Relaxed structures from a DFT study of the etch step (*N)2(*NH)SiF + HF(g) + HF(g) → (*N)(*NH)SiF2 + *NH + HF(g) (HF breaking the Si-N back bond (to *N), with a second HF as the proton's relay) on β-Si3N4(0001) with 6.0 OH and 6.0 NH per nm²

They can include metastable forms, forms that only their symmetry keeps from distorting, and reference structures, such as a clean host or a free molecule. Many lattices were held, and may come from another functional. Learned potentials proposed many of the starting structures, and made any amorphous part.

A slab (3 F, 37 H, 60 N, 8 O and 45 Si atoms), relaxed in r2SCAN+rVV10 with the first 60 atoms held:
153
Lattice="13.1581 0 0 -6.5791 11.3953 0 0 0 25" pbc="T T F"
H 10.907 0.976 6
H 6.859 1.361 6
H 1.971 1.461 6
H 4.328 4.775 6
H 0.28 5.159 6
H 8.55 5.26 6
H -2.251 8.573 6
H 6.859 8.958 6
H 1.971 9.058 6
H 4.546 1.866 6.36
H -0.657 2.727 6.36
H 9.269 3.005 6.359
H -2.033 5.664 6.36
H 5.922 6.525 6.36
H 2.689 6.803 6.359
H 4.546 9.463 6.36
H -0.657 10.323 6.36
H -3.89 10.602 6.359
N 8.772 0 7.197
Si 10.487 0.212 7.197
Si 7.731 1.379 7.197
Si 1.52 2.207 7.197
N -0.203 2.392 7.197
N 4.609 2.426 7.197
N 8.752 2.779 7.197
N 2.193 3.798 7.197
Si 3.908 4.011 7.197
Si 1.152 5.177 7.197
Si 8.099 6.006 7.197
N -1.97 6.225 7.197
N 6.376 6.191 7.197
N 2.173 6.577 7.197
N -4.386 7.597 7.197
Si -2.672 7.809 7.197
Si 7.731 8.975 7.197
Si 1.52 9.804 7.197
N -0.203 9.989 7.197
N 4.609 10.023 7.197
N -4.406 10.375 7.197
N 4.386 0 8.649
N 10.985 1.02 8.649
N 1.97 1.372 8.649
N 6.783 1.406 8.649
Si 5.059 1.591 8.649
Si -1.152 2.42 8.649
Si 9.251 3.586 8.649
N -2.193 3.799 8.649
N 4.406 4.818 8.649
N 0.203 5.205 8.649
N 8.549 5.171 8.649
Si -1.52 5.389 8.649
Si 5.427 6.218 8.649
Si 2.672 7.384 8.649
N 4.386 7.597 8.649
N -2.173 8.617 8.649
N 1.97 8.969 8.649
N 6.782 9.003 8.649
Si 5.059 9.188 8.649
Si -1.152 10.017 8.649
Si -3.908 11.183 8.649
N 8.773 -0.001 10.117
Si 10.492 0.196 10.096
Si 7.744 1.392 10.097
Si 1.509 2.214 10.086
N -0.216 2.392 10.1
N 4.616 2.411 10.099
N 8.769 2.792 10.102
N 2.196 3.8 10.12
Si 3.917 3.999 10.095
Si 1.159 5.189 10.1
Si 8.085 6.007 10.1
N -1.962 6.212 10.1
N 6.359 6.194 10.097
N 2.182 6.59 10.103
N 8.77 7.596 10.111
Si -2.67 7.8 10.098
Si 7.737 8.984 10.098
Si 1.502 9.806 10.098
N -0.223 9.996 10.1
N 4.611 10.004 10.098
N -4.403 10.394 10.099
N 10.997 0.992 11.548
N 1.968 1.387 11.541
N 6.804 1.424 11.547
N 4.417 4.8 11.543
N -2.199 8.621 11.537
N 1.942 8.973 11.548
N 6.791 9.01 11.541
Si 5.087 1.587 11.557
Si -1.17 2.403 11.557
Si 9.249 3.611 11.568
N 0.22 5.2 11.554
N 8.525 5.176 11.55
Si -1.506 5.399 11.571
Si 5.423 6.211 11.563
Si 2.662 7.404 11.567
Si 5.077 9.182 11.561
Si -1.173 10.002 11.563
Si -3.913 11.19 11.567
N 4.385 0.009 11.667
N -2.186 3.798 11.662
N 4.381 7.595 11.664
Si 1.534 2.253 12.943
N -1.995 6.296 12.924
N -4.452 10.352 12.948
Si 10.467 0.218 13.012
Si 7.736 1.359 13.012
N -0.159 2.408 12.971
N 4.583 2.461 12.954
N 8.754 2.736 12.968
Si 3.908 4.033 13.006
Si 1.139 5.17 13.013
Si 8.133 6.019 13.027
N 6.417 6.216 12.966
N 2.169 6.535 12.978
Si -2.699 7.838 13.015
Si 7.721 8.964 13.014
Si 1.532 9.814 13.014
N -0.167 10.01 12.961
N 4.565 10.041 12.964
N 2.206 3.807 13.148
N 8.762 7.609 13.134
N 2.192 11.394 13.136
H 9.516 2.661 13.644
H -0.465 3.138 13.618
H 2.939 6.448 13.645
H 6.121 6.942 13.622
H 4.112 9.419 13.635
H 4.267 1.829 13.683
H -0.5 10.68 13.654
H -1.921 5.792 13.801
H -3.843 10.456 13.754
H 5.27 5.231 14.224
O 10.925 1.088 14.317
O 6.773 1.316 14.334
F 2.016 1.426 14.268
H 11.849 1.376 14.25
H 8.423 4.244 14.269
O 4.36 4.892 14.317
O 0.11 5.092 14.285
O 8.603 5.193 14.346
H 1.846 8.05 14.281
O -2.248 8.681 14.337
H -1.308 8.912 14.319
O 6.741 8.905 14.321
O 2.059 8.996 14.324
H 6.035 9.57 14.274
H 6.143 2.048 14.366
H 0.583 5.054 15.137
H 2.603 2.216 15.568
F 3.057 2.742 16.206
H 2.457 4.272 16.243
F 1.924 5.053 16.276

A slab (2 F, 36 H, 60 N, 8 O and 45 Si atoms), relaxed in r2SCAN+rVV10 with the first 60 atoms held:
151
Lattice="13.1581 0 0 -6.5791 11.3953 0 0 0 25" pbc="T T F"
H 10.907 0.976 6
H 6.859 1.361 6
H 1.971 1.461 6
H 4.328 4.775 6
H 0.28 5.159 6
H 8.55 5.26 6
H -2.251 8.573 6
H 6.859 8.958 6
H 1.971 9.058 6
H 4.546 1.866 6.36
H -0.657 2.727 6.36
H 9.269 3.005 6.359
H -2.033 5.664 6.36
H 5.922 6.525 6.36
H 2.689 6.803 6.359
H 4.546 9.463 6.36
H -0.657 10.323 6.36
H -3.89 10.602 6.359
N 8.772 0 7.197
Si 10.487 0.212 7.197
Si 7.731 1.379 7.197
Si 1.52 2.207 7.197
N -0.203 2.392 7.197
N 4.609 2.426 7.197
N 8.752 2.779 7.197
N 2.193 3.798 7.197
Si 3.908 4.011 7.197
Si 1.152 5.177 7.197
Si 8.099 6.006 7.197
N -1.97 6.225 7.197
N 6.376 6.191 7.197
N 2.173 6.577 7.197
N -4.386 7.597 7.197
Si -2.672 7.809 7.197
Si 7.731 8.975 7.197
Si 1.52 9.804 7.197
N -0.203 9.989 7.197
N 4.609 10.023 7.197
N -4.406 10.375 7.197
N 4.386 0 8.649
N 10.985 1.02 8.649
N 1.97 1.372 8.649
N 6.783 1.406 8.649
Si 5.059 1.591 8.649
Si -1.152 2.42 8.649
Si 9.251 3.586 8.649
N -2.193 3.799 8.649
N 4.406 4.818 8.649
N 0.203 5.205 8.649
N 8.549 5.171 8.649
Si -1.52 5.389 8.649
Si 5.427 6.218 8.649
Si 2.672 7.384 8.649
N 4.386 7.597 8.649
N -2.173 8.617 8.649
N 1.97 8.969 8.649
N 6.782 9.003 8.649
Si 5.059 9.188 8.649
Si -1.152 10.017 8.649
Si -3.908 11.183 8.649
N 8.773 0.012 10.131
Si 10.494 0.211 10.106
Si 7.736 1.402 10.099
Si 1.513 2.211 10.094
N -0.216 2.407 10.117
N 4.6 2.411 10.094
N 8.772 2.792 10.101
N 2.19 3.802 10.136
Si 3.906 4.001 10.1
Si 1.156 5.19 10.109
Si 8.078 5.991 10.104
N -1.963 6.21 10.097
N 6.349 6.173 10.103
N 2.181 6.594 10.099
N 8.765 7.573 10.114
Si -2.676 7.796 10.095
Si 7.745 8.965 10.088
Si 1.504 9.816 10.092
N -0.218 9.993 10.097
N 4.613 10.016 10.098
N -4.354 10.326 10.07
N 1.938 1.284 11.461
N 6.785 1.451 11.546
Si 2.676 7.427 11.543
N -2.203 8.616 11.535
N 1.946 8.988 11.543
N 6.797 9.012 11.532
Si -3.884 11.144 11.532
N 4.399 -0.001 11.646
N 10.998 1.009 11.577
Si 5.059 1.593 11.557
Si -1.135 2.42 11.592
Si 9.258 3.608 11.565
N 4.377 4.797 11.565
N 0.219 5.232 11.571
N 8.519 5.164 11.554
Si -1.512 5.402 11.572
Si 5.408 6.197 11.568
N 4.392 7.602 11.646
Si 5.087 9.185 11.551
Si -1.172 9.992 11.555
N -2.178 3.797 11.662
H 1.101 1.153 12.028
N -2.033 6.289 12.914
N -4.451 10.343 12.925
Si 10.433 0.2 12.994
Si 7.709 1.371 13.009
N -0.185 2.292 13.048
N 4.5 2.436 12.957
N 8.758 2.727 12.96
Si 3.847 4.02 13.032
Si 1.117 5.283 13.044
Si 8.128 6.013 13.025
N 6.412 6.21 12.964
N 2.201 6.591 12.963
Si -2.712 7.838 13.015
Si 7.721 8.964 13.009
Si 1.513 9.808 13.01
N -0.181 9.996 12.96
N 4.548 10.035 12.958
N 8.75 7.604 13.138
N 2.161 11.394 13.147
N 2.135 3.901 13.304
H 3.974 1.787 13.539
H 9.512 2.684 13.642
H 2.983 6.466 13.606
H 6.112 6.929 13.626
H 4.09 9.396 13.61
H -0.517 10.669 13.649
H -0.868 1.999 13.76
H -1.943 5.789 13.791
H -3.91 10.537 13.76
Si 1.226 2.627 13.925
H 5.965 1.951 14.202
H 5.294 5.187 14.191
H 6.032 9.593 14.243
O 10.917 1.069 14.324
O 6.726 1.35 14.312
F 2.158 1.391 14.309
H 8.373 4.24 14.272
O 4.376 4.881 14.318
O 8.586 5.182 14.349
O 0.108 5.402 14.325
H 1.871 8.052 14.259
O -2.251 8.661 14.344
H -1.311 8.887 14.326
O 6.733 8.924 14.311
O 2.049 9.005 14.33
H 10.473 0.843 15.147
H 0.329 4.876 15.101
F 0.681 2.98 15.398

A slab (2 F, 36 H, 60 N, 8 O and 45 Si atoms), relaxed in r2SCAN+rVV10 with the first 60 atoms held:
151
Lattice="13.1581 0 0 -6.5791 11.3953 0 0 0 25" pbc="T T F"
H 10.907 0.976 6
H 6.859 1.361 6
H 1.971 1.461 6
H 4.328 4.775 6
H 0.28 5.159 6
H 8.55 5.26 6
H -2.251 8.573 6
H 6.859 8.958 6
H 1.971 9.058 6
H 4.546 1.866 6.36
H -0.657 2.727 6.36
H 9.269 3.005 6.359
H -2.033 5.664 6.36
H 5.922 6.525 6.36
H 2.689 6.803 6.359
H 4.546 9.463 6.36
H -0.657 10.323 6.36
H -3.89 10.602 6.359
N 8.772 0 7.197
Si 10.487 0.212 7.197
Si 7.731 1.379 7.197
Si 1.52 2.207 7.197
N -0.203 2.392 7.197
N 4.609 2.426 7.197
N 8.752 2.779 7.197
N 2.193 3.798 7.197
Si 3.908 4.011 7.197
Si 1.152 5.177 7.197
Si 8.099 6.006 7.197
N -1.97 6.225 7.197
N 6.376 6.191 7.197
N 2.173 6.577 7.197
N -4.386 7.597 7.197
Si -2.672 7.809 7.197
Si 7.731 8.975 7.197
Si 1.52 9.804 7.197
N -0.203 9.989 7.197
N 4.609 10.023 7.197
N -4.406 10.375 7.197
N 4.386 0 8.649
N 10.985 1.02 8.649
N 1.97 1.372 8.649
N 6.783 1.406 8.649
Si 5.059 1.591 8.649
Si -1.152 2.42 8.649
Si 9.251 3.586 8.649
N -2.193 3.799 8.649
N 4.406 4.818 8.649
N 0.203 5.205 8.649
N 8.549 5.171 8.649
Si -1.52 5.389 8.649
Si 5.427 6.218 8.649
Si 2.672 7.384 8.649
N 4.386 7.597 8.649
N -2.173 8.617 8.649
N 1.97 8.969 8.649
N 6.782 9.003 8.649
Si 5.059 9.188 8.649
Si -1.152 10.017 8.649
Si -3.908 11.183 8.649
N 8.773 0.013 10.13
Si 10.496 0.214 10.108
Si 7.732 1.4 10.1
Si 1.51 2.211 10.094
N -0.219 2.413 10.119
N 4.598 2.412 10.092
N 8.769 2.791 10.1
N 2.185 3.805 10.138
Si 3.901 4.001 10.102
Si 1.155 5.196 10.108
Si 8.076 5.991 10.102
N -1.969 6.204 10.097
N 6.348 6.171 10.105
N 2.185 6.596 10.097
N 8.768 7.572 10.119
Si -2.673 7.792 10.095
Si 7.747 8.964 10.088
Si 1.505 9.817 10.092
N -0.218 9.992 10.098
N 4.617 10.02 10.098
N -4.345 10.319 10.07
N 1.946 1.281 11.446
N 6.778 1.452 11.546
Si 2.683 7.431 11.539
N -2.17 8.586 11.547
N 1.946 8.989 11.541
N 6.802 9.01 11.533
Si -3.889 11.146 11.531
N 10.996 1.013 11.58
Si 5.048 1.591 11.557
Si -1.128 2.42 11.602
Si 9.253 3.601 11.562
N 4.368 4.796 11.57
N 8.515 5.162 11.553
N 0.216 5.262 11.567
Si -1.513 5.392 11.566
Si 5.399 6.193 11.566
N 4.398 7.607 11.637
Si 5.093 9.188 11.55
Si -1.167 9.991 11.559
N -2.181 11.386 11.644
N -2.184 3.797 11.667
H 1.16 1.237 12.094
N -4.443 10.337 12.925
Si 10.432 0.199 12.995
Si 7.704 1.368 13.007
N 4.481 2.433 12.954
N 8.755 2.724 12.963
Si 3.826 4.019 13.042
Si 8.104 6.013 13.014
N -2.054 6.244 12.958
N 6.399 6.209 12.968
N 2.222 6.597 12.954
Si -2.714 7.833 13.021
Si 7.724 8.964 13.01
Si 1.517 9.805 13.011
N -0.18 9.996 12.968
N 4.553 10.036 12.959
N -0.183 2.304 13.057
Si 1.12 5.306 13.051
N 8.751 7.594 13.139
N 2.159 11.393 13.14
N 2.115 3.92 13.332
H 3.94 1.788 13.527
H 9.522 2.653 13.63
H -2.518 5.618 13.619
H 2.998 6.472 13.604
H 6.097 6.926 13.631
H 4.095 9.395 13.609
H -0.499 10.694 13.641
H -0.865 1.977 13.756
H -3.921 10.554 13.767
Si 1.188 2.676 14
H -0.666 5.924 14.143
H 5.947 1.937 14.194
H 8.416 4.232 14.242
H 5.298 5.162 14.201
H 6.037 9.589 14.246
O 10.908 1.077 14.317
O 6.714 1.343 14.305
F 2.146 1.425 14.292
O 4.376 4.873 14.323
O 8.619 5.179 14.321
O 0.146 5.419 14.339
H 1.89 8.055 14.277
O -2.239 8.657 14.341
H -1.316 8.948 14.285
O 6.735 8.918 14.31
O 2.061 9.01 14.33
H 10.525 0.82 15.162
F 0.631 2.924 15.46

A slab (2 F, 36 H, 60 N, 8 O and 45 Si atoms), relaxed in r2SCAN+rVV10 with the first 60 atoms held:
151
Lattice="13.1581 0 0 -6.5791 11.3953 0 0 0 25" pbc="T T F"
H 10.907 0.976 6
H 6.859 1.361 6
H 1.971 1.461 6
H 4.328 4.775 6
H 0.28 5.159 6
H 8.55 5.26 6
H -2.251 8.573 6
H 6.859 8.958 6
H 1.971 9.058 6
H 4.546 1.866 6.36
H -0.657 2.727 6.36
H 9.269 3.005 6.359
H -2.033 5.664 6.36
H 5.922 6.525 6.36
H 2.689 6.803 6.359
H 4.546 9.463 6.36
H -0.657 10.323 6.36
H -3.89 10.602 6.359
N 8.772 0 7.197
Si 10.487 0.212 7.197
Si 7.731 1.379 7.197
Si 1.52 2.207 7.197
N -0.203 2.392 7.197
N 4.609 2.426 7.197
N 8.752 2.779 7.197
N 2.193 3.798 7.197
Si 3.908 4.011 7.197
Si 1.152 5.177 7.197
Si 8.099 6.006 7.197
N -1.97 6.225 7.197
N 6.376 6.191 7.197
N 2.173 6.577 7.197
N -4.386 7.597 7.197
Si -2.672 7.809 7.197
Si 7.731 8.975 7.197
Si 1.52 9.804 7.197
N -0.203 9.989 7.197
N 4.609 10.023 7.197
N -4.406 10.375 7.197
N 4.386 0 8.649
N 10.985 1.02 8.649
N 1.97 1.372 8.649
N 6.783 1.406 8.649
Si 5.059 1.591 8.649
Si -1.152 2.42 8.649
Si 9.251 3.586 8.649
N -2.193 3.799 8.649
N 4.406 4.818 8.649
N 0.203 5.205 8.649
N 8.549 5.171 8.649
Si -1.52 5.389 8.649
Si 5.427 6.218 8.649
Si 2.672 7.384 8.649
N 4.386 7.597 8.649
N -2.173 8.617 8.649
N 1.97 8.969 8.649
N 6.782 9.003 8.649
Si 5.059 9.188 8.649
Si -1.152 10.017 8.649
Si -3.908 11.183 8.649
N 8.772 0.012 10.13
Si 10.495 0.211 10.106
Si 7.737 1.402 10.099
Si 1.513 2.211 10.094
N -0.216 2.407 10.117
N 4.599 2.411 10.094
N 8.772 2.792 10.101
N 2.191 3.801 10.137
Si 3.906 4.001 10.101
Si 1.156 5.19 10.109
Si 8.078 5.991 10.104
N -1.963 6.21 10.098
N 6.349 6.173 10.103
N 2.182 6.593 10.1
N 8.765 7.573 10.114
Si -2.677 7.796 10.095
Si 7.745 8.965 10.088
Si 1.504 9.816 10.092
N -0.218 9.993 10.097
N 4.613 10.017 10.098
N -4.354 10.326 10.071
N 1.935 1.284 11.462
N 6.785 1.451 11.546
Si 2.676 7.427 11.544
N -2.203 8.617 11.535
N 1.946 8.988 11.543
N 6.797 9.011 11.532
Si -3.884 11.144 11.532
N 4.399 0 11.646
N 10.998 1.009 11.577
Si 5.059 1.593 11.556
Si -1.135 2.421 11.591
Si 9.258 3.608 11.565
N 4.377 4.797 11.566
N 0.22 5.231 11.572
N 8.519 5.164 11.554
Si -1.512 5.402 11.572
Si 5.409 6.197 11.568
N 4.391 7.602 11.647
Si 5.087 9.185 11.551
Si -1.172 9.992 11.555
N -2.178 3.797 11.662
H 1.094 1.145 12.022
N -2.031 6.289 12.914
N -4.452 10.343 12.925
Si 10.433 0.201 12.994
Si 7.709 1.371 13.009
N -0.186 2.294 13.048
N 4.5 2.435 12.956
N 8.758 2.727 12.96
Si 3.848 4.02 13.033
Si 1.118 5.282 13.044
Si 8.128 6.013 13.026
N 6.412 6.21 12.964
N 2.2 6.591 12.962
Si -2.711 7.838 13.015
Si 7.722 8.963 13.009
Si 1.513 9.808 13.01
N -0.181 9.996 12.96
N 4.549 10.036 12.958
N 8.751 7.604 13.138
N 2.161 11.394 13.146
N 2.136 3.9 13.305
H 3.972 1.786 13.536
H 9.511 2.686 13.643
H 2.981 6.47 13.608
H 6.113 6.93 13.625
H 4.093 9.397 13.61
H -0.516 10.669 13.649
H -0.871 2.006 13.761
H -1.928 5.795 13.793
H -3.914 10.541 13.762
Si 1.227 2.625 13.923
H 5.965 1.95 14.202
H 5.296 5.186 14.19
H 6.034 9.593 14.244
O 10.917 1.068 14.325
F 2.157 1.389 14.309
O 6.726 1.35 14.312
H 8.368 4.24 14.274
O 4.379 4.879 14.318
O 8.584 5.182 14.35
O 0.11 5.403 14.327
H 1.867 8.054 14.265
O -2.25 8.66 14.344
H -1.31 8.886 14.327
O 6.733 8.924 14.311
O 2.049 9.007 14.33
H 10.467 0.846 15.146
H 0.32 4.861 15.096
F 0.679 2.98 15.396

A slab (2 F, 36 H, 60 N, 8 O and 45 Si atoms), relaxed in r2SCAN+rVV10 with the first 60 atoms held:
151
Lattice="13.1581 0 0 -6.5791 11.3953 0 0 0 25" pbc="T T F"
H 10.907 0.976 6
H 6.859 1.361 6
H 1.971 1.461 6
H 4.328 4.775 6
H 0.28 5.159 6
H 8.55 5.26 6
H -2.251 8.573 6
H 6.859 8.958 6
H 1.971 9.058 6
H 4.546 1.866 6.36
H -0.657 2.727 6.36
H 9.269 3.005 6.359
H -2.033 5.664 6.36
H 5.922 6.525 6.36
H 2.689 6.803 6.359
H 4.546 9.463 6.36
H -0.657 10.323 6.36
H -3.89 10.602 6.359
N 8.772 0 7.197
Si 10.487 0.212 7.197
Si 7.731 1.379 7.197
Si 1.52 2.207 7.197
N -0.203 2.392 7.197
N 4.609 2.426 7.197
N 8.752 2.779 7.197
N 2.193 3.798 7.197
Si 3.908 4.011 7.197
Si 1.152 5.177 7.197
Si 8.099 6.006 7.197
N -1.97 6.225 7.197
N 6.376 6.191 7.197
N 2.173 6.577 7.197
N -4.386 7.597 7.197
Si -2.672 7.809 7.197
Si 7.731 8.975 7.197
Si 1.52 9.804 7.197
N -0.203 9.989 7.197
N 4.609 10.023 7.197
N -4.406 10.375 7.197
N 4.386 0 8.649
N 10.985 1.02 8.649
N 1.97 1.372 8.649
N 6.783 1.406 8.649
Si 5.059 1.591 8.649
Si -1.152 2.42 8.649
Si 9.251 3.586 8.649
N -2.193 3.799 8.649
N 4.406 4.818 8.649
N 0.203 5.205 8.649
N 8.549 5.171 8.649
Si -1.52 5.389 8.649
Si 5.427 6.218 8.649
Si 2.672 7.384 8.649
N 4.386 7.597 8.649
N -2.173 8.617 8.649
N 1.97 8.969 8.649
N 6.782 9.003 8.649
Si 5.059 9.188 8.649
Si -1.152 10.017 8.649
Si -3.908 11.183 8.649
N 8.773 0.013 10.131
Si 10.497 0.209 10.107
Si 7.734 1.401 10.099
Si 1.508 2.208 10.095
N -0.22 2.409 10.12
N 4.598 2.415 10.094
N 8.769 2.791 10.099
N 2.182 3.803 10.139
Si 3.897 4.003 10.103
Si 1.154 5.195 10.107
Si 8.082 5.993 10.1
N -1.965 6.206 10.096
N 6.351 6.165 10.106
N 2.181 6.595 10.095
N 8.769 7.576 10.114
Si -2.672 7.793 10.095
Si 7.745 8.965 10.09
Si 1.504 9.818 10.091
N -0.218 9.996 10.097
N 4.617 10.016 10.1
N -4.347 10.321 10.069
N 1.943 1.281 11.453
N 6.778 1.453 11.546
N 8.554 5.177 11.542
Si 2.682 7.432 11.532
N -2.165 8.587 11.546
N 1.943 8.989 11.541
N 6.802 9.003 11.536
Si -3.891 11.141 11.533
N 10.995 1.008 11.58
Si 5.05 1.592 11.556
Si -1.133 2.415 11.6
Si 9.255 3.606 11.559
N 4.348 4.803 11.577
N 0.214 5.256 11.566
Si -1.516 5.391 11.565
Si 5.407 6.19 11.571
N 4.394 7.6 11.633
Si 5.094 9.179 11.554
Si -1.167 9.993 11.557
N -2.182 11.39 11.645
N -2.181 3.794 11.667
H 1.142 1.211 12.079
N 6.426 6.163 12.926
N 2.214 6.596 12.947
N -4.443 10.325 12.919
Si 10.432 0.195 12.995
Si 7.705 1.372 13.007
N 4.477 2.434 12.959
N 8.754 2.728 12.956
Si 3.82 4.017 13.027
Si 1.113 5.303 13.046
Si 8.11 6.01 13.009
N -2.042 6.245 12.963
Si -2.709 7.835 13.021
Si 7.718 8.947 13.02
Si 1.516 9.808 13.011
N -0.18 10.002 12.967
N 4.551 10.034 12.955
N 8.737 0 13.148
N -0.194 2.296 13.06
N 8.761 7.59 13.138
N 2.107 3.913 13.339
H 3.92 1.783 13.51
H 9.511 2.678 13.635
H -2.519 5.621 13.616
H 3.002 6.488 13.583
H 4.127 9.393 13.625
H -0.498 10.706 13.635
H -0.882 1.98 13.76
H 5.96 6.369 13.802
H -3.925 10.543 13.763
Si 1.178 2.66 13.991
H -0.665 5.924 14.142
H 5.947 1.95 14.174
O 10.911 1.064 14.325
F 2.146 1.419 14.297
O 6.712 1.355 14.302
H 8.377 4.252 14.276
O 4.397 4.902 14.303
O 8.629 5.187 14.324
O 0.15 5.421 14.342
H 1.872 8.048 14.254
O -2.225 8.659 14.339
O 6.763 8.946 14.34
H -1.306 8.96 14.265
O 2.047 9.002 14.33
H 6.082 9.633 14.288
H 3.917 4.75 15.123
H 10.476 0.838 15.154
F 0.642 2.921 15.461
